Relaxed point defects in Ca4SrAu2O8 (I4/mmm)

Each is one defect in a periodic cell, named by the atoms that it adds and removes. Nearby atoms may have rearranged, and its site needn't be the most stable one. Unless it was free, the lattice is the bulk crystal's, which may come from another functional.

One Ca vacancy (Au8Ca15O32Sr4, charge -2), relaxed in r2SCAN:
59
Lattice="8.1178 0 -6.1923 0 -8.1178 -6.1923 0 8.1178 -6.1923" pbc="T T T"
Ca 6.332 -1.775 -15.496
Ca 6.33 1.738 -15.432
Au 8.092 -4.05 -13.958
Au 4.066 -0.024 -13.953
O 6.085 -4.048 -13.924
O 4.082 -2.032 -13.928
O 8.072 -2.04 -13.901
O 6.075 -0.028 -13.899
O 8.092 6.073 -13.902
Ca 5.841 -5.832 -12.383
Ca 2.292 -2.274 -12.386
Ca 5.85 -2.272 -12.386
Ca 5.593 2.359 -12.384
Ca 5.928 5.913 -12.385
O 8.08 -2.041 -10.871
O 6.074 -0.035 -10.87
O 8.089 6.073 -10.869
O 7.995 -6.054 -10.813
Au 8.093 -4.05 -10.824
O 6.085 -4.043 -10.843
O 4.078 -2.035 -10.845
O 2.062 -0.13 -10.813
Au 4.065 -0.029 -10.818
O 6.103 4.077 -10.812
O 4.093 6.102 -10.812
O 4.151 1.964 -10.626
O 1.967 4.159 -10.631
Ca 1.812 1.807 -9.531
Sr 4.052 -4.065 -9.346
Ca 6.338 -1.778 -9.276
Ca 6.329 1.734 -9.335
Ca 1.725 -1.794 -9.244
Sr 4.055 4.052 -9.233
O 4.149 -6.15 -7.95
O 1.966 -3.953 -7.952
O 6.107 -4.044 -7.767
O 4.097 -2.018 -7.768
O 7.999 2.065 -7.767
O 2.063 7.989 -7.766
O 2.056 0.018 -7.743
Au 4.061 -0.003 -7.73
O 6.079 -0.02 -7.71
O 0.042 2.05 -7.748
O 4.076 2.006 -7.715
Au 0.004 4.054 -7.733
O 2.012 4.081 -7.717
Sr 0.169 -7.948 -6.194
Ca 2.372 -2.515 -6.194
Sr 0.028 0.026 -6.193
Ca 2.275 2.276 -6.197
Au 4.059 0 -4.657
O 6.077 -0.015 -4.674
O 4.071 2.009 -4.67
Au 0 4.055 -4.661
O 2.008 4.077 -4.673
O 2.054 0.023 -4.643
O 0.032 2.05 -4.644
Ca 1.729 -1.793 -3.144
Ca 1.811 1.807 -2.86

One Au vacancy (Au7Ca16O32Sr4, charge -3), relaxed in r2SCAN:
59
Lattice="8.1178 0 -6.1923 0 -8.1178 -6.1923 0 8.1178 -6.1923" pbc="T T T"
O 8.101 1.895 -17.113
Ca 6.463 1.926 -15.62
Ca 6.328 -1.671 -15.432
O 6.137 -4.072 -13.95
O 4.286 -2.005 -13.927
O 8.114 -2.037 -13.915
Au 4.059 -0.004 -13.935
O 6.059 0.224 -13.947
O 8.075 2.078 -13.919
Au 8.111 4.061 -13.931
Ca 2.392 -2.276 -12.439
Sr 8.114 0.047 -12.355
Ca 5.727 2.277 -12.443
Ca 5.99 -2.42 -12.253
Ca 5.999 -5.69 -12.25
O 2.06 0.012 -10.863
O 6.058 0.002 -10.865
O 6.113 4.066 -10.858
O 4.056 -6.125 -10.8
O 5.947 -4.053 -10.755
O 0.016 -2.049 -10.816
O 4.042 -1.993 -10.809
Au 4.059 0.005 -10.839
O 4.077 2.003 -10.812
O 8.115 2.051 -10.815
O 2.159 4.053 -10.751
O 4.058 6.118 -10.803
Ca 6.487 -1.938 -9.423
Ca 1.616 1.949 -9.422
Sr 4.01 -4.052 -9.318
Sr 4.103 4.054 -9.32
Ca 1.792 -1.648 -9.234
Ca 6.331 1.659 -9.236
O 1.986 -4.045 -7.753
O 6.09 -4.034 -7.761
O 2.015 4.04 -7.759
O 2.059 7.885 -7.752
O 0.011 -6.081 -7.722
O 3.833 -6.12 -7.735
Au 0.003 -4.06 -7.743
O 3.812 -1.992 -7.727
O 6.056 -0.236 -7.748
Au 4.056 0.006 -7.742
O 2.056 0.249 -7.749
O 4.301 2.004 -7.728
O 0.025 6.044 -7.726
Ca 5.71 -2.258 -6.241
Ca 2.406 2.262 -6.24
Sr 0.001 8.073 -6.162
Ca 2.127 -5.698 -6.059
Ca 2.118 -2.427 -6.053
O 0.004 -1.893 -4.728
O 2.062 0.018 -4.679
O 6.053 -0.03 -4.681
O 2.013 4.053 -4.667
Au 4.057 -0.004 -4.645
Au 0.004 4.06 -4.644
Ca 1.641 -1.931 -3.233
Ca 1.796 1.662 -3.046

One interstitial O atom (Au8Ca16O33Sr4, charge -2), relaxed in r2SCAN:
61
Lattice="8.1178 0 -6.1923 0 -8.1178 -6.1923 0 8.1178 -6.1923" pbc="T T T"
O 8.108 -1.994 -17.021
O 6.119 0.003 -17.022
Ca 6.351 -1.757 -15.486
Ca 6.367 1.763 -15.488
O 6.119 0.004 -13.951
O 6.1 -4.011 -13.945
Au 8.11 -3.998 -13.915
O 4.1 -2.003 -13.947
O 8.109 -1.999 -13.95
Au 4.12 0.008 -13.916
O 4.111 2.018 -13.946
O 6.114 4.013 -13.947
O 8.107 -5.979 -13.785
O 2.138 0.012 -13.786
Ca 5.823 -2.292 -12.351
Ca 5.824 2.299 -12.351
O 5.975 -0.009 -10.999
O 8.111 2.145 -10.998
Au 3.995 -0.006 -10.866
Au 8.111 4.125 -10.867
O 4.109 -6.099 -10.842
O 6.113 -4.109 -10.84
O 2.004 -4.007 -10.839
O 4.01 -2.016 -10.841
O 1.997 -0.004 -10.831
O 0.013 1.997 -10.829
O 4.016 2.005 -10.84
O 2.016 4.015 -10.843
O 6.101 4.107 -10.842
O 4.097 6.115 -10.839
Sr 4.059 -4.059 -9.298
Ca 1.752 -1.764 -9.296
Ca 6.562 -1.567 -9.295
Ca 6.555 1.55 -9.297
Ca 1.77 1.756 -9.294
Sr 4.057 4.061 -9.3
O 2.003 -4.013 -7.755
O 4.008 -2.016 -7.753
O 1.997 -0.007 -7.759
O 0.011 2 -7.758
O 4.011 2.005 -7.757
O 2.017 4.019 -7.753
Au 3.996 -0.006 -7.722
Au 0.006 4 -7.722
O 5.978 -0.007 -7.594
O 0.006 5.982 -7.593
Ca 2.294 -5.825 -6.242
Ca 2.292 -2.295 -6.16
Ca 5.82 -2.292 -6.242
Sr 8.116 0.002 -6.234
Ca 2.292 2.297 -6.159
Ca 5.819 2.299 -6.248
Ca 2.295 5.825 -6.245
Sr -0.001 0.002 -6.142
O 0.004 -2.142 -4.805
O 2.141 0.015 -4.806
Au 0.006 -4.123 -4.675
Au 4.12 0.009 -4.676
Ca 1.561 -1.548 -3.105
O -0.001 0.001 -3.125
Ca 1.554 1.57 -3.102

One interstitial O atom (Au8Ca16O33Sr4, charge -1, atomic moments summing to 0.9 μB), loosely relaxed in r2SCAN:
61
Lattice="8.1178 0 -6.1923 0 -8.1178 -6.1923 0 8.1178 -6.1923" pbc="T T T"
Sr 8.116 0.002 -18.548
Ca 6.34 -1.763 -15.487
Ca 6.355 1.777 -15.489
O 4.087 -1.999 -13.952
O 8.11 -2.027 -13.951
O 6.092 0.009 -13.952
O 4.096 2.017 -13.95
O 6.117 4.029 -13.952
O 6.101 -4.027 -13.949
Au 8.109 -4.023 -13.927
Au 4.095 0.01 -13.927
O 8.104 -6.017 -13.806
O 2.101 0.014 -13.808
Ca 5.82 -2.296 -12.363
Ca 5.82 2.302 -12.364
O 6.017 -0.01 -10.977
O 8.107 2.102 -10.978
Au 4.023 -0.007 -10.86
Au 8.11 4.097 -10.859
O 6.089 -8.109 -10.832
O 4.093 -6.1 -10.835
O 6.116 -4.093 -10.832
O 2 -4.023 -10.832
O 4.024 -2.015 -10.834
O 2.027 -0.009 -10.832
O 0.01 2.026 -10.831
O 4.031 2.002 -10.833
O 2.015 4.029 -10.836
O 6.102 4.091 -10.835
O 8.108 6.093 -10.832
Sr 4.058 -4.058 -9.296
Ca 1.763 -1.778 -9.297
Ca 6.492 -1.641 -9.295
O 8.117 0.001 -9.298
Ca 6.478 1.622 -9.297
Ca 1.778 1.763 -9.295
Sr 4.058 4.061 -9.297
O 2 -4.029 -7.76
O 4.022 -2.015 -7.758
O 2.024 -0.011 -7.76
O 0.009 2.029 -7.758
O 4.027 2.001 -7.761
O 2.015 4.033 -7.757
Au 4.021 -0.007 -7.735
Au 0.007 4.026 -7.734
O 6.015 -0.009 -7.615
O 0.01 6.02 -7.614
Ca 2.298 -5.821 -6.228
Ca 2.295 -2.3 -6.173
Ca 5.817 -2.295 -6.228
Sr -0.001 0.001 -6.232
Ca 2.296 2.301 -6.171
Ca 5.817 2.301 -6.231
Ca 2.299 5.821 -6.229
O 0.009 -2.101 -4.785
O 2.099 0.015 -4.785
Au 0.007 -4.095 -4.667
Au 4.093 0.01 -4.667
O 4.082 -1.998 -4.64
Ca 1.639 -1.62 -3.104
Ca 1.623 1.644 -3.102

One interstitial Sr atom (Au8Ca16O32Sr5, charge +2), loosely relaxed in r2SCAN:
61
Lattice="8.1178 0 -6.1923 0 -8.1178 -6.1923 0 8.1178 -6.1923" pbc="T T T"
Sr 8.113 0.002 -18.414
Ca 6.346 -1.764 -15.488
Ca 6.355 1.771 -15.49
Au 8.112 -4.088 -13.955
Au 4.03 0.007 -13.957
O 8.116 -2.077 -13.92
O 6.04 0.003 -13.918
Ca 5.817 -5.822 -12.361
Ca 2.299 -2.294 -12.358
Ca 5.827 -2.293 -12.41
Ca 2.292 2.293 -12.362
Ca 5.822 2.296 -12.412
Ca 5.819 5.823 -12.359
O 2.076 -0.008 -10.874
O 8.113 6.044 -10.872
O 4.034 -6.103 -10.805
O 2.01 -4.074 -10.804
O 6.107 -4.042 -10.803
O 4.086 -2.011 -10.803
O 8.115 -2.025 -10.817
Au 4.086 0.001 -10.835
O 6.094 0.012 -10.812
O 4.077 2.012 -10.807
O 6.105 4.035 -10.806
Au 8.116 4.033 -10.837
Sr 4.059 -4.06 -9.298
Ca 6.102 -2.015 -9.278
Ca 1.764 -1.771 -9.298
Ca 1.774 1.765 -9.298
Ca 6.1 2.015 -9.284
Sr 4.061 4.057 -9.297
O 4.039 -6.1 -7.784
O 2.006 -4.086 -7.786
O 6.111 -4.031 -7.784
O 4.082 -2.015 -7.785
Au 4.086 -0.002 -7.761
O 6.094 -0.002 -7.791
O 4.081 2.009 -7.784
O 8.102 2.022 -7.791
O 6.1 4.036 -7.781
Au 0.006 4.092 -7.765
O 2.017 4.089 -7.782
O 4.029 6.112 -7.783
O 2.076 -0.007 -7.728
O 0.005 2.081 -7.726
Sr 0 0.001 -6.403
Ca 2.291 -2.295 -6.222
Ca 2.289 2.295 -6.217
O 0.006 -6.043 -4.677
O 6.039 0.004 -4.678
Au 0.001 -4.032 -4.643
O 2.012 -4.031 -4.614
O 4.032 -2.009 -4.613
O 2.022 -0.001 -4.621
Au 4.028 0.003 -4.646
O 0.001 2.026 -4.62
Ca 2.022 -2.014 -3.091
Sr 0.001 -0.003 -3.136
Ca 2.009 2.02 -3.089
O 0.011 -2.018 -1.599
O 2.021 0.016 -1.597

One interstitial Sr atom (Au8Ca16O32Sr5, charge +3, atomic moments summing to 0.9 μB), relaxed in r2SCAN:
61
Lattice="8.1178 0 -6.1923 0 -8.1178 -6.1923 0 8.1178 -6.1923" pbc="T T T"
Sr 8.115 0.002 -18.393
Ca 6.328 -1.78 -15.488
Ca 6.342 1.783 -15.489
Au 8.112 -4.088 -13.956
Au 4.03 0.006 -13.957
O 8.114 -2.088 -13.915
O 6.031 0.003 -13.914
Sr 8.117 0 -12.606
Ca 5.806 -5.811 -12.362
Ca 2.311 -2.304 -12.36
Ca 5.817 -2.303 -12.411
Ca 2.303 2.304 -12.363
Ca 5.811 2.307 -12.415
Ca 5.81 5.813 -12.361
O 2.086 -0.007 -10.876
O 8.11 6.033 -10.874
O 4.034 -6.105 -10.802
O 2.008 -4.071 -10.801
O 6.109 -4.044 -10.801
O 4.085 -2.009 -10.801
O 8.113 -2.032 -10.807
Au 4.087 0.001 -10.837
O 6.087 0.009 -10.804
O 4.077 2.011 -10.805
O 6.106 4.034 -10.804
Au 8.116 4.033 -10.837
Sr 4.059 -4.059 -9.297
Ca 6.089 -2.028 -9.283
Ca 1.776 -1.782 -9.297
Ca 1.791 1.781 -9.297
Ca 6.087 2.025 -9.287
Sr 4.06 4.058 -9.296
O 4.041 -6.102 -7.787
O 2.004 -4.082 -7.789
O 6.113 -4.035 -7.788
O 4.079 -2.013 -7.788
Au 4.086 -0.003 -7.762
O 6.087 -0.004 -7.795
O 4.08 2.007 -7.787
O 8.105 2.03 -7.796
O 6.102 4.036 -7.785
Au 0.005 4.091 -7.766
O 2.015 4.087 -7.785
O 4.033 6.113 -7.786
O 2.085 -0.005 -7.723
O 0.006 2.09 -7.721
Ca 2.303 -2.306 -6.224
Ca 2.299 2.306 -6.219
O 0.007 -6.032 -4.68
O 6.029 0.005 -4.682
Au 0.002 -4.032 -4.644
O 2.011 -4.031 -4.612
O 4.035 -2.007 -4.61
O 2.028 0 -4.614
Au 4.028 0.004 -4.647
O 0.003 2.034 -4.613
Ca 2.033 -2.024 -3.095
Sr 0 -0.002 -3.127
Ca 2.024 2.032 -3.092
O 0.009 -2.027 -1.603
O 2.029 0.015 -1.602

One interstitial Ca atom (Au8Ca17O32Sr4, charge +2), loosely relaxed in r2SCAN:
61
Lattice="8.1178 0 -6.1923 0 -8.1178 -6.1923 0 8.1178 -6.1923" pbc="T T T"
Sr 8.114 0.001 -18.467
Ca 6.346 -1.764 -15.489
Ca 6.353 1.774 -15.491
Au 8.111 -4.103 -13.957
Au 4.016 0.006 -13.957
O 8.116 -2.089 -13.908
O 6.029 0.007 -13.907
Sr 8.117 0.002 -12.585
Ca 5.813 -5.821 -12.357
Ca 2.303 -2.295 -12.353
Ca 5.825 -2.298 -12.408
Ca 2.294 2.294 -12.357
Ca 5.817 2.3 -12.41
Ca 5.813 5.821 -12.354
O 2.092 -0.008 -10.887
O 8.114 6.03 -10.886
O 2.008 -4.077 -10.801
O 6.108 -4.039 -10.801
O 4.09 -2.009 -10.801
Au 4.105 0.002 -10.827
O 6.13 0.011 -10.776
O 4.082 2.011 -10.805
O 6.106 4.033 -10.803
Au 8.116 4.017 -10.827
Sr 4.059 -4.059 -9.295
Ca 6.121 -1.994 -9.271
Ca 1.766 -1.771 -9.298
Ca 1.773 1.766 -9.298
Ca 6.123 1.992 -9.276
Sr 4.062 4.055 -9.293
O 4.036 -6.101 -7.78
O 2.005 -4.088 -7.782
O 6.111 -4.026 -7.781
O 4.082 -2.013 -7.781
Au 4.099 -0.002 -7.765
O 6.121 0 -7.817
O 4.081 2.008 -7.781
O 8.104 1.993 -7.818
O 6.102 4.031 -7.777
Au 0.004 4.108 -7.766
O 2.015 4.093 -7.778
O 4.029 6.113 -7.78
O 2.086 -0.006 -7.718
O 0.004 2.095 -7.714
Ca 2.292 -2.3 -6.219
Ca 2.291 2.302 -6.214
O 0.004 -6.03 -4.69
O 6.024 0.005 -4.691
Au 0.001 -4.016 -4.635
O 2.011 -4.03 -4.611
O 0 -1.992 -4.589
O 4.027 -2.008 -4.609
O 1.987 -0.002 -4.583
Au 4.01 0.003 -4.634
O 0.001 1.993 -4.585
O 4.03 2.013 -4.609
Ca 0.008 -0.007 -3.195
Ca 2.006 -1.998 -3.083
Ca 1.99 2.001 -3.08
O 0.011 -1.987 -1.631
O 1.994 0.014 -1.626

One interstitial Ca atom (Au8Ca17O32Sr4, charge +3, atomic moments summing to 0.9 μB), loosely relaxed in r2SCAN:
61
Lattice="8.1178 0 -6.1923 0 -8.1178 -6.1923 0 8.1178 -6.1923" pbc="T T T"
Sr 8.116 0.002 -18.446
Ca 6.328 -1.779 -15.489
Ca 6.341 1.784 -15.491
Au 8.112 -4.105 -13.959
Au 4.015 0.006 -13.959
O 8.115 -2.101 -13.902
O 6.019 0.006 -13.903
Sr 8.116 0.001 -12.595
Ca 5.802 -5.81 -12.357
Ca 2.315 -2.305 -12.354
Ca 5.814 -2.308 -12.409
Ca 2.307 2.306 -12.357
Ca 5.807 2.312 -12.414
Ca 5.804 5.811 -12.355
O 2.102 -0.007 -10.89
O 8.112 6.02 -10.889
O 2.006 -4.075 -10.797
O 6.11 -4.041 -10.798
O 4.089 -2.008 -10.799
O 8.116 -2 -10.77
Au 4.107 0.001 -10.828
O 6.123 0.008 -10.765
O 4.083 2.009 -10.802
O 6.107 4.032 -10.801
Au 8.116 4.017 -10.828
Sr 4.058 -4.058 -9.295
Ca 6.106 -2.008 -9.274
Ca 1.777 -1.782 -9.298
Ca 1.791 1.781 -9.297
Ca 6.108 2.004 -9.279
Sr 4.062 4.057 -9.294
O 4.037 -6.104 -7.785
O 2.003 -4.086 -7.785
O 6.113 -4.029 -7.785
O 4.081 -2.011 -7.785
Au 4.101 -0.002 -7.766
O 6.115 -0.002 -7.823
O 4.081 2.007 -7.784
O 8.108 2 -7.826
O 6.104 4.03 -7.781
Au 0.004 4.108 -7.768
O 2.012 4.093 -7.781
O 4.032 6.114 -7.784
O 2.096 -0.005 -7.711
O 0.004 2.105 -7.708
Ca 2.305 -2.31 -6.222
Ca 2.301 2.312 -6.217
O 0.006 -6.019 -4.694
O 6.013 0.005 -4.697
Au 0.001 -4.015 -4.637
O 2.01 -4.03 -4.609
O 4.029 -2.006 -4.607
O 1.993 -0.001 -4.573
Au 4.009 0.003 -4.636
O 0.002 2.002 -4.574
O 4.029 2.012 -4.607
Ca 0.005 -0.005 -3.181
Ca 2.017 -2.008 -3.086
Ca 2.006 2.014 -3.083
O 0.008 -1.996 -1.638
O 2 0.01 -1.633

One interstitial Au atom (Au9Ca16O32Sr4, charge +3, atomic moments summing to 1.9 μB), loosely relaxed in r2SCAN:
61
Lattice="8.1178 0 -6.1923 0 -8.1178 -6.1923 0 8.1178 -6.1923" pbc="T T T"
Sr 8.115 0.002 -18.516
Ca 6.331 -1.78 -15.493
Ca 6.333 1.79 -15.488
Au 8.114 -4.083 -13.96
Au 4.035 0.006 -13.961
O 8.109 -6.086 -13.923
O 8.116 -2.091 -13.911
O 6.026 0.004 -13.913
Sr 8.117 0.005 -12.519
Ca 5.795 -5.804 -12.356
Ca 2.316 -2.312 -12.352
Ca 5.812 -2.307 -12.412
Ca 2.311 2.31 -12.359
Ca 5.809 2.317 -12.409
Ca 5.804 5.812 -12.357
O 2.096 -0.008 -10.884
O 6.099 0.01 -10.871
O 8.113 2.028 -10.869
O 2.005 -4.074 -10.797
O 6.111 -4.04 -10.797
O 4.087 -2.007 -10.797
Au 4.09 0 -10.826
O 4.08 2.007 -10.799
O 6.11 4.042 -10.799
Au 8.117 4.037 -10.825
O 2.007 4.081 -10.798
O 4.036 6.114 -10.796
Sr 4.056 -4.061 -9.294
Ca 6.14 -1.974 -9.274
Ca 1.783 -1.789 -9.296
Ca 1.789 1.783 -9.299
Ca 6.153 1.967 -9.276
Sr 4.064 4.054 -9.293
O 4.042 -6.106 -7.786
O 2.003 -4.081 -7.785
O 6.112 -4.032 -7.786
O 4.077 -2.01 -7.785
Au 4.079 -0.003 -7.768
O 4.074 2.004 -7.787
O 6.107 4.037 -7.783
Au 0.002 4.087 -7.769
O 2.009 4.085 -7.785
O 4.034 6.115 -7.786
O 2.031 -8.107 -7.734
O 2.086 -0.006 -7.725
O 6.083 0 -7.733
O 0 2.093 -7.724
O 0.009 6.092 -7.738
Ca 2.308 -2.31 -6.217
Ca 2.299 2.311 -6.218
O 0 -6.025 -4.686
O 0.002 -2.024 -4.686
O 2.018 -0.006 -4.681
O 6.022 0.01 -4.686
O 0.001 6.033 -4.686
Au 0 -4.032 -4.63
Au 4.027 0.004 -4.631
O 4.029 2.01 -4.607
Au 0.007 -0.017 -3.17
Ca 1.984 -1.978 -3.083
Ca 1.96 1.977 -3.087

O in place of one Sr atom (Au8Ca16O33Sr3, charge -4), relaxed in r2SCAN:
60
Lattice="8.1178 0 -6.1923 0 -8.1178 -6.1923 0 8.1178 -6.1923" pbc="T T T"
O 8.116 -2.145 -16.911
O 5.969 -0.002 -16.911
O 8.112 2.12 -16.918
Ca 6.31 -1.807 -15.412
Ca 6.314 1.799 -15.417
Au 8.112 -4.008 -13.97
Au 4.113 -0.006 -13.969
Au 8.111 3.992 -13.968
O 8.115 -2.011 -13.897
O 6.109 0 -13.898
Ca 5.676 -2.447 -12.378
Sr 8.106 -0.011 -12.388
Ca 5.679 2.42 -12.387
Ca 6.541 6.543 -12.379
O 8.094 -2.018 -10.871
O 6.103 -0.022 -10.869
O 8.096 1.99 -10.88
O 6.103 -4.043 -10.761
Au 8.105 -4.015 -10.805
O 4.083 -2.016 -10.76
Au 4.106 -0.012 -10.806
O 4.097 1.989 -10.758
O 6.104 3.998 -10.755
Au 8.104 3.988 -10.806
O 1.989 4.092 -10.758
O 3.991 6.104 -10.753
O 2.123 -0.007 -10.727
Ca 6.302 1.789 -9.356
Sr 4.043 -4.075 -9.288
Ca 6.3 -1.817 -9.346
Sr 4.055 4.055 -9.297
Ca 1.799 -1.805 -9.226
Ca 1.802 1.801 -9.237
O 8.109 -2.141 -7.857
O 5.974 -0.008 -7.856
O 8.107 2.125 -7.863
O 4.095 -6.124 -7.822
O 6.11 -4.129 -7.835
O 1.993 -4.026 -7.822
O 3.986 -2.009 -7.834
Au 3.989 -0.007 -7.776
O 4.012 1.995 -7.827
O 1.996 4.018 -7.827
O 6.11 4.098 -7.823
O 4.106 6.11 -7.824
O 1.993 0.003 -7.711
O 0.006 1.996 -7.71
Ca 1.586 -6.533 -6.202
Ca 2.417 -2.442 -6.195
O 8.114 -0.005 -6.197
Ca 6.53 1.583 -6.195
Ca 2.42 2.425 -6.207
Ca 1.584 6.53 -6.195
O 1.987 -0.021 -4.687
Au 3.984 -0.013 -4.615
O 3.983 1.988 -4.564
O 1.986 3.989 -4.565
Ca 1.787 -1.816 -3.165
Ca 1.79 1.79 -3.175
O 2.128 -0.011 -1.671

O in place of one Sr atom (Au8Ca16O33Sr3, charge -3, atomic moments summing to 0.8 μB), relaxed in r2SCAN:
60
Lattice="8.1178 0 -6.1923 0 -8.1178 -6.1923 0 8.1178 -6.1923" pbc="T T T"
O 8.111 2.085 -16.954
O 8.113 -2.11 -16.949
O 5.997 -0.001 -16.949
Ca 6.313 -1.802 -15.42
Ca 6.317 1.797 -15.426
Au 8.111 -4.032 -13.964
Au 4.096 -0.006 -13.962
Au 8.111 4.018 -13.962
O 6.094 0.008 -13.91
Ca 5.671 -2.462 -12.381
Sr 8.107 -0.01 -12.388
Ca 5.672 2.432 -12.388
Ca 6.415 6.419 -12.379
O 8.098 -2.041 -10.863
O 6.088 -0.015 -10.86
O 8.096 2.014 -10.869
O 4.01 -6.129 -10.765
O 1.986 -4.086 -10.767
O 6.104 -4.081 -10.779
Au 8.106 -4.039 -10.813
O 4.062 -2.015 -10.776
O 2.096 -0.012 -10.764
Au 4.091 -0.013 -10.814
O 4.077 1.988 -10.762
O 6.104 4.039 -10.776
Au 8.103 4.012 -10.812
O 1.988 4.065 -10.762
O 4.024 6.106 -10.774
Sr 4.044 -4.074 -9.288
Ca 6.306 -1.809 -9.34
Ca 6.305 1.786 -9.347
Sr 4.055 4.055 -9.295
Ca 1.794 -1.805 -9.235
Ca 1.797 1.792 -9.245
O 4.066 -6.124 -7.807
O 1.993 -4.06 -7.807
O 6.11 -4.093 -7.824
O 8.106 -2.104 -7.821
O 4.018 -2.009 -7.821
Au 4.008 -0.007 -7.769
O 6.003 -0.008 -7.819
O 4.038 1.996 -7.807
O 8.104 2.091 -7.826
O 1.996 4.064 -7.804
O 6.111 4.065 -7.817
O 4.09 6.111 -7.819
O 0.001 -2.034 -7.715
O 2.011 -0.004 -7.722
O 0.005 2.021 -7.72
Ca 1.688 -6.434 -6.204
Ca 2.424 -2.454 -6.195
O 8.109 -0.009 -6.195
Ca 6.406 1.695 -6.194
Ca 2.427 2.442 -6.203
Ca 1.694 6.405 -6.195
O 2.003 -0.023 -4.674
Au 4.001 -0.012 -4.622
Ca 1.783 -1.813 -3.156
Ca 1.786 1.785 -3.164
O 2.1 -0.018 -1.633

O in place of one Ca atom (Au8Ca15O33Sr4, charge -2), loosely relaxed in r2SCAN:
60
Lattice="8.1178 0 -6.1923 0 -8.1178 -6.1923 0 8.1178 -6.1923" pbc="T T T"
Ca 6.541 -2.031 -15.531
Ca 6.33 1.469 -15.447
O 6.294 -3.992 -13.998
O 6.144 -0.398 -13.975
Au 4.131 -0.272 -13.962
O 7.979 2.089 -13.966
Au 7.924 4.09 -13.886
O 4.059 -2.241 -13.741
Ca 4.954 2.695 -12.483
Sr 0.174 0.144 -12.388
Sr 8.066 0.086 -12.4
Ca 2.3 -2.261 -12.259
Ca 5.885 -2.299 -12.35
O 5.981 -4.155 -10.994
O 7.92 -6.071 -10.865
O 6.049 0.109 -10.887
O 6.104 7.921 -10.908
Au 7.955 -4.06 -10.801
O 2.13 -4.044 -10.789
O 0.17 -2.101 -10.823
O 7.831 -2.05 -10.788
O 2.05 -0.063 -10.786
Au 4.046 0.068 -10.802
O 6.232 3.991 -10.836
O 4.197 5.944 -10.765
O 4.138 -1.95 -10.742
O 4.003 2.041 -10.547
O 1.802 4.236 -10.436
Ca 1.712 1.907 -9.553
Sr 4.139 -4.189 -9.479
Ca 6.433 1.882 -9.482
Ca 1.944 -1.661 -9.167
Ca 6.13 -1.607 -9.229
Sr 3.982 4.085 -9.165
O 4.245 -6.431 -8.169
O 2.175 -4.285 -7.993
O 8.092 1.976 -7.853
O 5.926 -3.935 -7.815
Au 0.164 -4.159 -7.747
O 3.95 -1.825 -7.74
Au 3.992 0.192 -7.715
O 6.006 0.176 -7.728
O 1.991 0.294 -7.739
O 4.054 2.191 -7.68
O 2.118 7.833 -7.699
O 0.336 -2.149 -7.603
O 7.848 -1.999 -7.629
O 1.818 4.156 -7.621
O 2.949 -4.426 -6.749
Ca 5.854 2.218 -6.269
Ca 5.861 -2.184 -6.209
Ca 2.246 2.321 -6.228
Ca 2.312 -2.388 -6.008
Au 4.078 -0.179 -4.655
O 4.013 1.829 -4.745
Au 0.145 4 -4.651
O 2.064 -0.315 -4.622
O 0.308 1.994 -4.645
Ca 1.462 -1.916 -2.993
Ca 1.941 1.543 -2.948

Sr in place of one Au atom (Au7Ca16O32Sr5, charge -1), loosely relaxed in r2SCAN:
60
Lattice="8.1178 0 -6.1923 0 -8.1178 -6.1923 0 8.1178 -6.1923" pbc="T T T"
O 8.112 1.77 -16.812
Ca 6.351 -1.841 -15.489
Ca 6.366 1.597 -15.452
O 4.2 1.994 -13.966
O 6.121 4.038 -13.971
O 6.065 -0.143 -13.898
Au 4.062 -0.009 -13.934
Au 8.11 4.065 -13.92
O 8.089 6.076 -13.825
Ca 5.658 -2.315 -12.407
Ca 2.468 2.309 -12.404
Ca 5.906 2.278 -12.377
Ca 5.903 5.827 -12.378
Sr 8.112 -8.029 -12.314
O 5.821 -4.072 -11.049
O 2.074 -0.064 -10.868
O 6.055 0.093 -10.868
Sr 8.109 -4.063 -10.849
O 2.011 -4.037 -10.834
O 3.99 -1.981 -10.804
Au 4.065 0.01 -10.839
O 4.143 2 -10.808
O 6.127 4.051 -10.831
O 4.145 6.12 -10.811
O 8.103 -1.778 -10.628
Sr 4.14 -4.061 -9.357
Sr 3.98 4.062 -9.358
Ca 1.784 -1.837 -9.3
Ca 6.357 -1.581 -9.265
Ca 1.747 1.6 -9.262
Ca 6.353 1.856 -9.301
Au 0.008 -4.06 -7.755
O 2.02 -4.068 -7.846
O 4.204 -1.995 -7.777
O 3.902 2.01 -7.774
O 1.982 4.093 -7.784
O 6.114 4.061 -7.85
O 3.926 6.107 -7.772
O 2.058 -7.997 -7.703
O 0 -6.05 -7.701
O 0.022 -2.07 -7.703
O 2.054 -0.141 -7.709
Au 4.055 0.008 -7.744
O 6.056 0.162 -7.71
O 0.008 2.053 -7.63
Ca 2.466 -2.311 -6.218
Ca 2.206 2.302 -6.185
Ca 5.64 2.304 -6.219
Ca 2.221 5.852 -6.185
Sr 0.005 -0.086 -6.123
O 2.282 -4.054 -4.848
O 6.046 -0.07 -4.673
O 2.063 0.05 -4.668
O 0.018 2.062 -4.651
O 0.007 6.067 -4.652
Au 4.054 -0.008 -4.644
O 3.962 1.984 -4.614
Au 0.011 4.065 -4.642
Ca 1.734 -1.615 -3.069
Ca 1.784 1.825 -3.101
